Relaxed point defects in CdAlON (Pca21)

Each is one defect in a periodic cell, named by the atoms that it adds and removes. Nearby atoms may have rearranged, and its site needn't be the most stable one. Unless it was free, the lattice is the bulk crystal's, which may come from another functional.

N in place of one Al atom (Al15Cd16N17O16, charge -1, atomic moments summing to 0.7 μB), loosely relaxed in r2SCAN:
64
Lattice="-5.6965 -6.8236 5.2339 5.6965 -6.8236 5.2339 -5.6965 6.8236 5.2339" pbc="T T T"
Cd -0.426 -1.003 2.625
O -2.687 -1.121 2.721
N -2.258 -3.952 3.239
N 0.602 -2.793 3.314
Al -2.355 -4.1 5.135
Cd 0.475 -5.627 5.157
Al -5.205 -2.637 5.175
Al 0.502 -2.625 5.179
Cd -2.445 -0.974 5.167
Cd -5.563 0.983 5.226
O -3.398 1.003 5.154
Al -2.475 2.593 5.177
Al -5.219 4.162 5.177
Al 3.356 -4.085 5.304
Cd -5.324 -5.778 5.411
O -3.081 -5.703 5.545
O -0.228 -1.022 5.523
O -5.975 5.765 5.559
O 2.669 -5.702 5.695
O -5.94 -1.094 5.724
N -0.653 -3.903 5.891
N -3.48 -2.786 5.898
N -6.387 2.906 5.914
N -6.297 -3.903 6.028
N 2.187 -2.793 5.985
N -3.53 3.957 5.966
Cd -0.352 -7.903 7.528
Cd -3.085 1.113 7.607
Al 2.239 -9.547 7.684
Al -0.466 -4.119 7.742
Al -3.208 -2.644 7.742
Al -3.363 -9.508 7.843
Cd -3.167 -5.811 7.836
Cd -0.309 -0.943 7.823
Al -6.205 2.728 7.768
Al -6.166 -4.119 7.875
Cd 2.404 -5.777 7.952
O 0.16 -5.767 8.107
O -2.562 -1.013 8.102
O -5.382 1.142 8.06
O -2.598 -7.891 8.158
O -5.436 -5.742 8.163
O -8.277 -1.052 8.183
Cd -5.978 -1.017 8.197
N 0.564 -9.656 8.494
N -2.161 -3.982 8.482
N 0.641 -2.819 8.549
N -7.856 -3.916 8.593
N -2.275 -10.749 8.719
N -4.813 -2.94 8.748
N -4.711 -3.261 10.083
Al -2.305 -4.158 10.315
Cd -2.548 -0.94 10.414
Cd -2.423 -7.873 10.469
Cd -5.281 -5.651 10.486
Cd -8.221 -1.046 10.501
O -6.077 -0.751 10.586
O -3.025 -5.75 10.754
N -3.59 -2.85 10.858
N -6.874 -4.746 11.543
Al -3.33 -9.474 13.068
Cd -3.211 -5.821 13.109
Al -6.297 -4.244 13.176
O -5.382 -5.747 13.668

Cd in place of one O atom (Al16Cd17N16O15, charge +2), loosely relaxed in r2SCAN:
64
Lattice="-5.6965 -6.8236 5.2339 5.6965 -6.8236 5.2339 -5.6965 6.8236 5.2339" pbc="T T T"
Cd -0.288 -0.838 2.689
O -2.607 -1.06 2.876
N -2.201 -3.957 3.269
N 0.608 -2.772 3.305
Al -2.348 -4.111 5.105
Al 3.283 -4.143 5.144
Cd 0.392 -5.785 5.196
Al -5.195 -2.683 5.156
Al 0.463 -2.7 5.176
Cd -2.526 -1.059 5.179
Cd -5.339 1.022 5.239
Al -2.388 2.681 5.188
Al -5.218 4.142 5.212
Cd -5.3 -5.799 5.311
O -3.044 -5.79 5.347
O -3.086 1.046 5.509
O 2.6 -5.755 5.571
O -5.923 -1.08 5.569
O -5.947 5.766 5.569
O -0.34 -1.171 5.689
N -6.38 -3.97 5.866
N -0.67 -4.019 5.933
N -3.505 -2.879 5.911
N 2.171 -2.846 5.911
N -6.356 2.829 5.901
N -3.51 3.975 5.938
Cd -2.305 -6.018 7.402
Al -6.476 -3.817 7.665
Al -3.365 -9.512 7.797
Al 2.365 -9.523 7.757
Cd -0.21 -7.925 7.806
Al -0.506 -4.063 7.801
Al -3.382 -2.708 7.753
Cd -3.236 1.011 7.822
Al -6.199 2.747 7.768
Cd 2.422 -5.801 7.855
Cd -6.045 -0.934 7.852
Cd -0.519 -1.029 8.026
O 0.125 -5.75 8.141
O -8.31 -1.074 8.075
O -2.471 -7.985 8.189
O -2.741 -1.101 8.21
O -5.46 1.126 8.154
N -2.262 -10.833 8.535
N 0.67 -9.708 8.546
N -2.301 -4.066 8.515
N -5.115 -2.921 8.524
Cd -4.531 -5.346 8.629
N -8.032 -3.944 8.552
N 0.584 -2.804 8.575
Cd -8.175 -1.137 10.335
Al -2.366 -4.158 10.424
Al -5.216 -2.713 10.417
Cd -2.494 -7.842 10.472
Cd -2.495 -1.021 10.542
O -5.939 -1.077 10.713
O -3.19 -5.749 10.753
Cd -5.523 -5.953 11.001
N -3.51 -2.857 11.13
N -6.371 -3.977 11.182
Al -3.457 -9.473 12.993
Cd -3.212 -5.784 13.135
Al -6.245 -4.11 13.075
O -5.505 -5.751 13.41

Cd in place of one O atom (Al16Cd17N16O15, charge +4), loosely relaxed in r2SCAN:
64
Lattice="-5.6965 -6.8236 5.2339 5.6965 -6.8236 5.2339 -5.6965 6.8236 5.2339" pbc="T T T"
Cd -0.537 -1.219 2.591
O -2.691 -1.042 2.891
N -2.186 -3.942 3.246
N 0.648 -2.841 3.32
Al -2.34 -4.101 5.09
Al 3.294 -4.149 5.138
Al -5.189 -2.701 5.15
Cd 0.394 -5.789 5.226
Al 0.488 -2.722 5.183
Cd -2.571 -1.042 5.199
Cd -5.314 0.998 5.22
Al -2.386 2.683 5.184
Al -5.184 4.145 5.207
Cd -5.31 -5.817 5.26
O -3.066 -5.774 5.321
O -3.07 1.057 5.52
O 2.607 -5.753 5.557
O -0.338 -1.171 5.592
O -5.926 -1.105 5.573
O -5.95 5.766 5.588
N -6.357 -4.009 5.881
N -0.672 -4.015 5.937
N -3.501 -2.884 5.9
N 2.191 -2.855 5.922
N -6.294 2.823 5.925
N -3.48 3.994 5.936
Cd -2.345 -5.981 7.373
Al -6.503 -3.736 7.647
Al -3.354 -2.675 7.721
Al -3.345 -9.495 7.792
Al 2.333 -9.524 7.752
Cd -0.272 -7.926 7.845
Cd 2.387 -5.777 7.824
Al -0.493 -4.078 7.797
Cd -6.051 -0.916 7.831
Cd -3.23 1.05 7.825
Al -6.169 2.671 7.782
Cd -0.525 -1.061 7.998
O 0.105 -5.762 8.141
O -8.29 -1.081 8.068
O -2.556 -7.919 8.207
O -2.74 -1.072 8.173
O -5.439 1.088 8.186
N -2.239 -10.804 8.535
N 0.656 -9.717 8.539
N -2.278 -4.028 8.536
N -5.096 -2.945 8.532
N -8.026 -3.955 8.553
N 0.586 -2.807 8.576
Cd -4.348 -5.084 8.91
Cd -8.164 -1.118 10.327
Al -5.207 -2.679 10.446
Cd -2.497 -7.84 10.484
Al -2.294 -4.126 10.475
Cd -2.53 -0.999 10.48
O -3.18 -5.726 10.748
O -5.942 -1.073 10.724
Cd -5.609 -5.987 11.034
N -3.489 -2.848 11.122
N -6.349 -3.99 11.161
Al -3.454 -9.469 12.994
Cd -3.214 -5.79 13.15
Al -6.237 -4.121 13.072
O -5.511 -5.776 13.378

Cd in place of one O atom (Al16Cd17N16O15, charge -2), loosely relaxed in r2SCAN:
64
Lattice="-5.6965 -6.8236 5.2339 5.6965 -6.8236 5.2339 -5.6965 6.8236 5.2339" pbc="T T T"
Cd -0.796 -1.566 2.085
O -2.957 -1.1 3.002
N -2.183 -3.91 3.276
N 0.632 -2.861 3.312
Al -5.131 4.079 5.046
Al -2.303 -4.066 5.143
Al 3.361 -4.098 5.162
Al -5.151 -2.669 5.182
Al 0.532 -2.667 5.175
Cd -2.34 -0.973 5.171
Cd -5.284 1.033 5.189
Al -2.308 2.729 5.192
Cd 0.377 -5.766 5.251
O -2.974 -5.721 5.379
O 2.598 -5.686 5.538
O -3.067 1.126 5.541
Cd -5.304 -5.922 5.56
O -5.895 -1.056 5.552
O -0.164 -1.104 5.691
N -0.619 -3.957 5.909
N -6.331 -3.918 5.933
N -3.444 -2.809 5.919
N 2.255 -2.803 5.894
N -6.275 2.889 5.938
N -3.49 3.998 5.915
Al 2.238 -9.564 7.797
Al -3.374 -9.494 7.786
Cd -0.325 -7.866 7.847
Cd -3.226 -5.789 7.779
Cd 2.532 -5.794 7.843
Al -0.502 -4.154 7.758
Al -6.266 -3.817 7.762
Al -3.326 -2.678 7.776
Cd -6.101 -0.94 7.829
Cd -3.2 1.041 7.812
Al -6.17 2.642 7.805
Cd -0.386 -1.054 7.944
O 0.229 -5.764 8.137
O -2.659 -1.051 8.144
O -2.544 -7.924 8.154
O -8.315 -1.086 8.181
O -5.438 1.07 8.178
N -2.254 -10.794 8.548
Cd -5.782 -6.261 8.478
N 0.695 -2.956 8.458
N -5.037 -2.73 8.547
N 0.59 -9.717 8.587
N -2.187 -3.961 8.558
N -7.899 -3.907 8.56
O -0.288 -1.166 10.282
Cd -2.472 -7.787 10.43
Al -2.294 -4.123 10.434
Al -5.184 -2.659 10.421
Cd -2.562 -0.964 10.408
Cd -8.127 -1.021 10.519
O -5.867 -1.029 10.772
Cd -5.143 -5.707 10.883
O -2.861 -5.725 11.012
N -6.36 -3.836 11.239
N -3.48 -2.856 11.153
Al -3.353 -9.496 12.981
Al -6.254 -4.111 13.077
Cd -3.242 -5.805 13.317
O -5.499 -5.725 13.37

Cd in place of one O atom (Al16Cd17N16O15, charge +3, atomic moments summing to 0.6 μB), loosely relaxed in r2SCAN:
64
Lattice="-5.6965 -6.8236 5.2339 5.6965 -6.8236 5.2339 -5.6965 6.8236 5.2339" pbc="T T T"
Cd -0.378 -0.969 2.653
O -2.626 -1.052 2.882
N -2.196 -3.954 3.26
N 0.624 -2.791 3.312
Al -2.345 -4.107 5.099
Al 3.285 -4.149 5.142
Cd 0.393 -5.785 5.205
Al -5.192 -2.69 5.155
Al 0.473 -2.707 5.182
Cd -2.546 -1.053 5.19
Cd -5.335 1.013 5.236
Al -2.393 2.68 5.188
Al -5.21 4.146 5.213
Cd -5.298 -5.8 5.284
O -3.052 -5.785 5.336
O -3.085 1.048 5.511
O 2.601 -5.755 5.57
O -0.337 -1.164 5.648
O -5.924 -1.092 5.579
O -5.947 5.775 5.587
N -6.371 -3.988 5.876
N -0.671 -4.016 5.936
N -3.505 -2.882 5.908
N 2.18 -2.85 5.917
N -6.339 2.829 5.909
N -3.503 3.982 5.939
Cd -2.302 -6.012 7.382
Al -6.492 -3.779 7.66
Al -3.371 -2.696 7.741
Al -3.352 -9.506 7.796
Al 2.359 -9.521 7.755
Cd -0.227 -7.93 7.817
Cd 2.401 -5.795 7.846
Al -0.504 -4.068 7.801
Cd -3.232 1.025 7.82
Al -6.191 2.722 7.772
Cd -6.04 -0.924 7.854
Cd -0.526 -1.037 8.012
O 0.111 -5.756 8.141
O -8.298 -1.081 8.069
O -2.5 -7.961 8.198
O -2.743 -1.091 8.197
O -5.451 1.117 8.163
N -2.253 -10.825 8.536
N 0.668 -9.712 8.544
N -2.301 -4.059 8.52
N -5.104 -2.943 8.531
N -8.034 -3.951 8.553
N 0.577 -2.8 8.578
Cd -4.441 -5.252 8.712
Cd -8.173 -1.135 10.33
Al -2.347 -4.146 10.439
Al -5.211 -2.704 10.429
Cd -2.492 -7.84 10.477
Cd -2.509 -1.012 10.518
O -3.204 -5.738 10.733
O -5.94 -1.077 10.711
Cd -5.551 -5.96 11.022
N -3.502 -2.852 11.129
N -6.367 -3.982 11.175
Al -3.461 -9.471 12.995
Cd -3.207 -5.789 13.136
Al -6.241 -4.115 13.077
O -5.503 -5.761 13.398

Cd in place of one O atom (Al16Cd17N16O15, charge -1, atomic moments summing to 0.6 μB), loosely relaxed in r2SCAN:
64
Lattice="-5.6965 -6.8236 5.2339 5.6965 -6.8236 5.2339 -5.6965 6.8236 5.2339" pbc="T T T"
Cd -0.789 -1.575 2.161
O -2.892 -1.11 2.95
N -2.184 -3.922 3.283
N 0.636 -2.858 3.309
Al -5.132 4.095 5.079
Al -2.306 -4.073 5.153
Al 3.345 -4.104 5.153
Al -5.149 -2.656 5.164
Al 0.528 -2.658 5.173
Cd -2.366 -0.985 5.168
Cd -5.288 1.041 5.185
Al -2.314 2.718 5.185
Cd 0.386 -5.773 5.274
Cd -5.305 -5.847 5.424
O -2.999 -5.723 5.421
O 2.619 -5.705 5.542
O -5.889 -1.05 5.548
O -3.067 1.114 5.526
O -0.165 -1.075 5.667
N -6.334 -3.917 5.9
N -0.618 -3.948 5.911
N -3.451 -2.811 5.914
N 2.244 -2.807 5.901
N -6.281 2.888 5.945
N -3.477 3.997 5.915
Al -6.298 -3.78 7.718
Al 2.243 -9.576 7.784
Al -3.366 -9.492 7.783
Cd -0.328 -7.844 7.846
Cd -3.241 -5.791 7.795
Cd 2.513 -5.792 7.845
Al -0.504 -4.132 7.763
Al -3.331 -2.687 7.772
Cd -6.078 -0.933 7.829
Cd -3.204 1.038 7.802
Al -6.167 2.631 7.811
Cd -0.409 -1.043 7.961
O -2.549 -7.914 8.142
O 0.237 -5.741 8.131
O -2.657 -1.057 8.146
O -8.299 -1.088 8.181
O -5.431 1.07 8.203
N -2.253 -10.796 8.54
Cd -5.801 -6.225 8.5
N 0.671 -2.902 8.481
N -5.043 -2.753 8.536
N 0.59 -9.702 8.566
N -2.193 -3.966 8.552
N -7.905 -3.909 8.553
Cd -2.45 -7.812 10.421
Al -2.295 -4.131 10.423
Al -5.184 -2.682 10.412
O -0.274 -1.13 10.436
Cd -2.587 -0.985 10.407
Cd -8.121 -1.022 10.51
O -5.871 -1.054 10.773
Cd -5.125 -5.754 10.957
O -2.881 -5.742 10.97
N -3.481 -2.874 11.146
N -6.34 -3.907 11.212
Al -3.366 -9.486 12.988
Al -6.254 -4.11 13.075
Cd -3.195 -5.816 13.295
O -5.484 -5.726 13.409

Cd in place of one N atom (Al16Cd17N15O16, charge +3), loosely relaxed in r2SCAN:
64
Lattice="-5.6965 -6.8236 5.2339 5.6965 -6.8236 5.2339 -5.6965 6.8236 5.2339" pbc="T T T"
Cd -0.297 -1.041 2.608
O -2.558 -1.061 2.874
N -2.201 -4.038 3.274
N 0.612 -2.897 3.303
Al -5.196 -2.685 5.037
Al -2.316 -4.17 5.116
Al 3.294 -4.146 5.105
Cd -2.4 -0.953 5.129
Cd -5.249 -5.853 5.179
Cd 0.351 -5.789 5.235
Al 0.496 -2.709 5.159
Al -2.343 2.707 5.152
Al -5.178 4.154 5.169
Cd -5.272 1.065 5.309
O -3.048 -5.761 5.528
O 2.599 -5.76 5.527
O -0.192 -1.064 5.513
O -3.039 1.086 5.531
O -5.923 5.76 5.554
N -3.474 -2.808 5.745
N -0.667 -3.958 5.95
N 2.198 -2.879 5.922
N -6.326 2.865 5.917
N -3.465 3.997 5.9
Al -6.449 -4.355 7.528
Al -3.006 -2.596 7.486
Cd -6.054 -1.127 7.719
Al -3.4 -9.519 7.767
Al 2.491 -9.511 7.823
Cd -3.236 -5.769 7.796
Cd 2.363 -5.838 7.824
Al -0.497 -4.1 7.809
Cd -0.274 -1.011 7.817
Cd -3.295 1.025 7.822
Al -6.193 2.647 7.771
O -5.475 -5.686 8.145
O -8.264 -1.11 8.123
O -2.529 -1.02 8.068
O -5.515 0.989 8.144
O -2.806 -7.873 8.231
Cd -0.652 -7.619 8.217
N 0.594 -9.592 8.308
O 0.21 -5.676 8.257
N -2.267 -10.819 8.498
N -7.935 -4.025 8.502
N -2.273 -3.925 8.527
N 0.636 -2.823 8.546
Cd -4.916 -3.056 9.222
Al -2.314 -4.122 10.416
Cd -8.125 -1.033 10.447
Cd -2.43 -0.992 10.418
Cd -2.599 -7.839 10.544
Cd -5.317 -5.814 10.493
O -0.25 -7.907 10.647
O -3.084 -5.715 10.741
N -0.626 -10.83 10.987
N -3.498 -2.801 11.138
O -5.956 -0.986 11.101
N -6.313 -3.956 11.157
Al -5.271 -2.492 11.644
Al -3.371 -9.53 13.013
Cd -3.177 -5.846 13.058
Al -6.291 -4.258 13.066
O -5.427 -5.761 13.374

Cd in place of one N atom (Al16Cd17N15O16, charge +5), relaxed in r2SCAN:
64
Lattice="-5.6965 -6.8236 5.2339 5.6965 -6.8236 5.2339 -5.6965 6.8236 5.2339" pbc="T T T"
Cd -0.288 -1.016 2.61
O -2.547 -1.023 2.838
N -2.192 -4.002 3.268
N 0.619 -2.855 3.332
Al -5.211 -2.673 5.031
Cd -5.262 -5.851 5.133
Al -2.335 -4.175 5.095
Al 3.273 -4.113 5.081
Cd -2.471 -0.956 5.077
Al -2.317 2.731 5.144
Al 0.466 -2.707 5.188
Al -5.159 4.158 5.194
Cd 0.371 -5.757 5.264
Cd -5.223 1.069 5.302
O -3.069 -5.764 5.47
O -3.001 1.101 5.499
O 2.618 -5.721 5.574
O -0.309 -1.135 5.609
O -5.919 5.768 5.559
N -3.507 -2.821 5.769
N 2.184 -2.849 5.92
N -6.276 2.849 5.943
N -3.448 3.995 5.905
N -0.716 -3.95 5.989
Al -6.57 -4.496 7.432
Al -2.802 -2.606 7.405
Cd -6.239 -0.877 7.643
Cd -3.175 -5.836 7.698
Al -3.398 -9.515 7.765
Al 2.492 -9.481 7.802
Cd 2.326 -5.814 7.845
Al -0.491 -4.124 7.825
Cd -3.249 1.034 7.8
Al -6.169 2.68 7.798
Cd -0.314 -1.016 7.931
O -2.623 -1.047 8.119
O -2.77 -7.878 8.211
Cd -0.618 -7.659 8.176
O -5.423 -5.587 8.187
O -8.323 -1.077 8.16
O -5.457 1.043 8.204
N 0.605 -9.565 8.278
O 0.184 -5.696 8.271
N -2.257 -10.804 8.482
N -7.906 -3.956 8.494
N -2.343 -3.948 8.56
N 0.621 -2.845 8.566
Cd -4.666 -3.681 9.31
Cd -2.449 -0.959 10.449
Cd -2.639 -7.812 10.487
Al -2.252 -4.136 10.484
Cd -8.125 -1.038 10.462
O -0.255 -7.901 10.676
Cd -5.398 -5.96 10.708
O -3.123 -5.689 10.756
N -0.633 -10.823 10.964
O -5.935 -0.977 10.97
N -6.27 -3.955 11.111
N -3.456 -2.798 11.125
Al -5.239 -2.461 11.531
Al -3.387 -9.497 13.001
Al -6.277 -4.208 13.047
Cd -3.21 -5.797 13.081
O -5.456 -5.752 13.325

Cd in place of one N atom (Al16Cd17N15O16, charge -1), loosely relaxed in r2SCAN:
64
Lattice="-5.6965 -6.8236 5.2339 5.6965 -6.8236 5.2339 -5.6965 6.8236 5.2339" pbc="T T T"
Cd -0.443 -1.23 2.476
O -2.64 -1.099 2.953
N -2.204 -4.023 3.307
N 0.623 -2.916 3.312
Al 3.307 -4.125 5.114
Al -5.194 -2.675 5.052
Al -5.169 4.146 5.127
Cd 0.369 -5.806 5.211
Al -2.312 -4.157 5.156
Al 0.516 -2.699 5.158
Cd -2.355 -0.935 5.193
Al -2.332 2.733 5.163
Cd -5.261 -5.875 5.252
Cd -5.28 1.066 5.329
O 2.622 -5.74 5.543
O -0.136 -1.047 5.51
O -3.044 1.121 5.53
O -3.034 -5.736 5.599
N -3.475 -2.814 5.772
N -0.642 -3.946 5.937
N 2.205 -2.876 5.922
N -6.319 2.905 5.936
N -3.476 4.021 5.9
O -0.273 -7.769 6.004
Al -6.407 -4.412 7.527
Al -3.079 -2.589 7.545
O -5.698 -6.004 7.675
Al -3.401 -9.502 7.772
Cd 2.392 -5.855 7.835
Al -0.471 -4.074 7.794
Cd -5.938 -1.117 7.824
Cd -0.214 -0.982 7.8
Cd -3.307 1.016 7.814
Al -6.207 2.663 7.784
Al 2.44 -9.538 7.853
Cd -3.399 -5.719 7.894
O -2.442 -1.008 7.988
O -8.242 -1.114 8.12
O -5.519 1.06 8.149
O -2.834 -7.86 8.246
N 0.586 -9.613 8.331
Cd -0.677 -7.577 8.254
O 0.241 -5.636 8.27
N -2.282 -10.806 8.51
N -7.903 -4.022 8.509
N -2.182 -3.881 8.534
N 0.692 -2.828 8.519
Cd -4.932 -3.235 9.186
Cd -5.272 -5.797 10.25
Cd -2.499 -0.991 10.319
Al -2.3 -4.089 10.413
Cd -8.09 -0.999 10.434
O -0.233 -7.895 10.635
Cd -2.555 -7.818 10.578
O -0.289 -1.115 10.648
O -2.989 -5.693 10.813
N -0.646 -10.773 10.989
N -6.363 -3.926 11.232
N -3.496 -2.799 11.175
Al -5.281 -2.49 11.639
Al -3.324 -9.536 13.008
Cd -3.199 -5.851 13.066
Al -6.3 -4.247 13.089
O -5.431 -5.728 13.456

Cd in place of one N atom (Al16Cd17N15O16, charge +4, atomic moments summing to 0.6 μB), relaxed in r2SCAN:
64
Lattice="-5.6965 -6.8236 5.2339 5.6965 -6.8236 5.2339 -5.6965 6.8236 5.2339" pbc="T T T"
Cd -0.288 -1.031 2.613
O -2.554 -1.046 2.848
N -2.204 -4.023 3.273
N 0.613 -2.888 3.316
Al -5.204 -2.679 5.031
Cd -5.245 -5.858 5.144
Al -2.325 -4.172 5.108
Al 3.28 -4.135 5.091
Cd -2.422 -0.943 5.096
Cd 0.358 -5.767 5.236
Al 0.486 -2.703 5.171
Al -2.335 2.719 5.154
Al -5.173 4.156 5.184
Cd -5.278 1.051 5.332
O -3.056 -5.756 5.522
O -0.236 -1.084 5.544
O -3.039 1.097 5.502
O 2.601 -5.742 5.558
O -5.92 5.766 5.561
N -3.485 -2.803 5.747
N 2.194 -2.866 5.921
N -6.312 2.864 5.927
N -3.46 3.999 5.904
N -0.687 -3.95 5.967
Al -2.908 -2.588 7.441
Al -6.511 -4.439 7.471
Cd -6.084 -1.094 7.749
Al -3.4 -9.518 7.77
Al 2.484 -9.5 7.811
Cd -3.219 -5.8 7.775
Cd 2.331 -5.831 7.84
Al -0.497 -4.107 7.815
Cd -3.288 1.037 7.801
Al -6.19 2.658 7.78
Cd -0.291 -1.004 7.852
O -8.264 -1.104 8.141
O -2.57 -1.019 8.095
O -2.79 -7.878 8.23
Cd -0.639 -7.632 8.192
O -5.454 -5.643 8.185
O -5.506 0.994 8.157
N 0.59 -9.573 8.29
O 0.19 -5.678 8.279
N -2.262 -10.819 8.488
N -7.921 -3.989 8.499
N -2.313 -3.925 8.542
N 0.626 -2.825 8.555
Cd -4.828 -3.299 9.22
Al -2.296 -4.126 10.443
Cd -2.435 -0.975 10.441
Cd -2.588 -7.834 10.534
Cd -8.135 -1.029 10.463
Cd -5.323 -5.869 10.574
O -0.251 -7.915 10.69
O -3.084 -5.712 10.746
N -0.629 -10.837 10.967
O -5.951 -0.975 11.039
N -6.296 -3.953 11.135
N -3.488 -2.801 11.124
Al -5.262 -2.473 11.589
Al -3.378 -9.507 13.004
Cd -3.165 -5.839 13.062
Al -6.282 -4.241 13.053
O -5.421 -5.755 13.343

Cd in place of one Al atom (Al15Cd17N16O16, charge -1), loosely relaxed in r2SCAN:
64
Lattice="-5.6965 -6.8236 5.2339 5.6965 -6.8236 5.2339 -5.6965 6.8236 5.2339" pbc="T T T"
Cd -0.401 -1.032 2.613
O -2.617 -1.043 3.016
N -2.179 -4.003 3.332
N 0.627 -2.833 3.313
Cd 0.405 -5.697 5.227
Al -2.321 -4.129 5.182
Al 3.345 -4.141 5.183
Al -5.183 -2.7 5.17
Al 0.514 -2.674 5.178
Cd -5.371 0.974 5.213
Al -2.389 2.633 5.174
Al -5.17 4.114 5.181
Cd -5.302 -5.811 5.296
Cd -2.417 -1.002 5.276
O -5.952 -1.099 5.506
O -3.179 1.036 5.497
O 2.633 -5.755 5.569
O -3.085 -5.717 5.579
O -0.177 -1.055 5.559
O -5.879 5.734 5.56
N -6.34 -4 5.877
N -0.634 -3.923 5.947
N 2.212 -2.852 5.935
N -3.449 -2.82 5.864
N -6.265 2.802 5.922
N -3.476 3.965 5.934
Al -6.225 -4.129 7.734
Al -3.338 -2.667 7.723
Al -3.36 -9.512 7.797
Cd -0.391 -7.874 7.828
Al -0.51 -4.118 7.798
Cd -3.221 1.044 7.801
Al -6.187 2.687 7.785
Al 2.39 -9.5 7.855
Cd -3.213 -5.778 7.867
Cd 2.434 -5.801 7.872
Cd -6.11 -0.982 7.871
Cd -0.344 -1.023 7.861
O -5.48 -5.748 8.127
O -8.363 -1.055 8.143
O -2.595 -1.051 8.118
O -2.659 -7.889 8.185
O 0.198 -5.742 8.161
O -5.448 1.083 8.159
N -5.076 -2.806 8.258
N 0.638 -9.689 8.525
N -7.915 -3.987 8.542
N -2.22 -3.95 8.541
N -2.25 -10.804 8.573
N 0.639 -2.846 8.553
Cd -5.273 -5.793 10.428
Al -2.27 -4.121 10.413
Cd -5.191 -2.733 10.425
Cd -2.449 -0.998 10.435
Cd -2.479 -7.866 10.476
Cd -8.245 -1.013 10.467
O -3.03 -5.743 10.766
O -6.135 -0.769 10.858
N -6.496 -4.27 11.29
N -3.198 -2.807 11.273
Al -3.357 -9.518 13.03
Cd -3.239 -5.763 13.077
Al -6.224 -4.195 13.093
O -5.447 -5.784 13.505

Al in place of one O atom (Al17Cd16N16O15, charge +1), loosely relaxed in r2SCAN:
64
Lattice="-5.6965 -6.8236 5.2339 5.6965 -6.8236 5.2339 -5.6965 6.8236 5.2339" pbc="T T T"
Cd 0.041 -0.707 2.718
O -2.899 -0.712 2.878
N -2.182 -3.803 3.307
N 0.68 -2.781 3.333
N -2.24 2.519 3.289
Al -2.111 0.612 3.772
Cd 0.092 -5.84 5.038
Al 3.43 -4.155 5.06
Al -2.312 -4.092 5.146
O 2.626 -5.783 5.203
Al -5.156 -2.68 5.151
Al 0.592 -2.734 5.216
Al -5.171 4.103 5.2
Cd -5.166 -5.81 5.344
Cd -5.303 1.008 5.27
Al -2.287 2.71 5.274
O -2.9 -5.768 5.386
O -2.956 0.981 5.363
O -5.921 -1.091 5.552
O -5.869 5.729 5.587
Cd -2.163 -1.227 5.662
O 0.041 -1.136 5.813
N -6.305 -3.998 5.895
N -6.318 2.841 5.916
N -3.454 3.949 5.932
N -0.611 -3.979 5.954
N 2.294 -2.983 5.962
N -3.495 -2.902 5.967
Cd 1.845 -5.517 7.168
Al -6.248 -4.02 7.715
Al -3.316 -9.508 7.802
Al 2.346 -9.349 7.805
Cd -3.392 -5.796 7.8
Al -0.618 -4.105 7.844
Al -3.402 -2.736 7.835
Cd -6.07 -0.99 7.803
Al -6.194 2.819 7.771
Cd -0.418 -7.862 7.898
Cd -3.229 1.003 7.941
Cd -0.228 -0.973 8.042
O -2.6 -1.108 8.091
O -5.495 1.132 8.073
O -2.6 -7.907 8.222
O 0.03 -5.74 8.248
O -8.289 -1.165 8.176
N -2.153 -10.805 8.45
N 0.661 -9.643 8.537
N -2.299 -4.005 8.587
N 0.655 -2.913 8.572
N -5.125 -2.848 8.561
Cd -5.272 -5.865 10.313
Al -5.156 -2.689 10.444
Cd -2.497 -7.855 10.513
Al -2.35 -4.141 10.453
Cd -8.157 -1.054 10.489
Cd -2.371 -1.054 10.466
O -5.912 -1.091 10.807
O -3.076 -5.752 10.881
N -6.255 -4.031 11.143
N -3.449 -2.793 11.179
Al -3.355 -9.572 13.047
Al -6.117 -4.146 13.018
Cd -3.166 -5.731 13.151
O -5.395 -5.717 13.519

Al in place of one O atom (Al17Cd16N16O15, charge +3), loosely relaxed in r2SCAN:
64
Lattice="-5.6965 -6.8236 5.2339 5.6965 -6.8236 5.2339 -5.6965 6.8236 5.2339" pbc="T T T"
Cd -0.233 -0.786 2.69
O -2.522 -1.153 2.892
N -2.196 -4.06 3.322
N 0.651 -2.723 3.327
Al -2.347 2.627 5.144
Cd -5.267 -5.863 5.179
Al -2.299 -4.204 5.18
Al 3.355 -4.229 5.16
Al -5.126 -2.772 5.169
Al 0.533 -2.697 5.206
Cd -2.408 -1.125 5.19
Al -5.213 4.094 5.226
Cd -5.373 0.926 5.34
Cd 0.47 -5.744 5.389
O -3.096 0.99 5.444
O -3.05 -5.825 5.538
O 2.683 -5.825 5.587
O -5.909 5.73 5.601
O -0.196 -1.108 5.667
N -3.454 -2.913 5.916
O -6.071 -1.332 5.903
N -3.466 3.922 5.89
N -6.338 -4.026 6.044
N -0.609 -3.989 5.974
N 2.316 -2.869 5.967
N -6.344 2.791 5.95
Al -6.922 -2.445 7.11
Cd -3.019 1.05 7.739
Al 2.379 -9.586 7.785
Al -3.342 -9.537 7.763
Cd -0.34 -7.881 7.796
Cd -3.441 -5.88 7.837
Al -0.583 -4.203 7.845
Al -3.379 -2.808 7.768
Al -6.176 2.773 7.823
Cd 2.434 -5.923 7.908
Al -6.13 -4.535 7.905
Al 2.17 -2.809 7.852
Cd -0.488 -1.041 7.917
O -8.071 -1.341 8.047
O -2.565 -7.911 8.051
O 0.21 -5.801 8.249
O -2.812 -1.128 8.213
Cd -5.338 -0.744 8.34
O -5.239 1.291 8.253
N -5.222 -2.924 8.443
N -2.314 -4.113 8.549
N -7.873 -4.04 8.465
N -2.158 -10.795 8.558
N 0.654 -9.669 8.556
N 0.525 -2.871 8.59
Cd -2.595 -7.831 10.264
Al -2.354 -4.21 10.43
Al -5.205 -2.795 10.408
Cd -5.294 -5.881 10.462
Cd -8.117 -1.085 10.484
Cd -2.439 -1.114 10.56
O -5.853 -1.106 10.682
O -3.078 -5.821 10.843
N -6.337 -4.079 11.139
N -3.51 -2.924 11.147
Al -6.151 -4.163 13.022
Cd -3.105 -5.939 13.107
O -5.419 -5.786 13.413
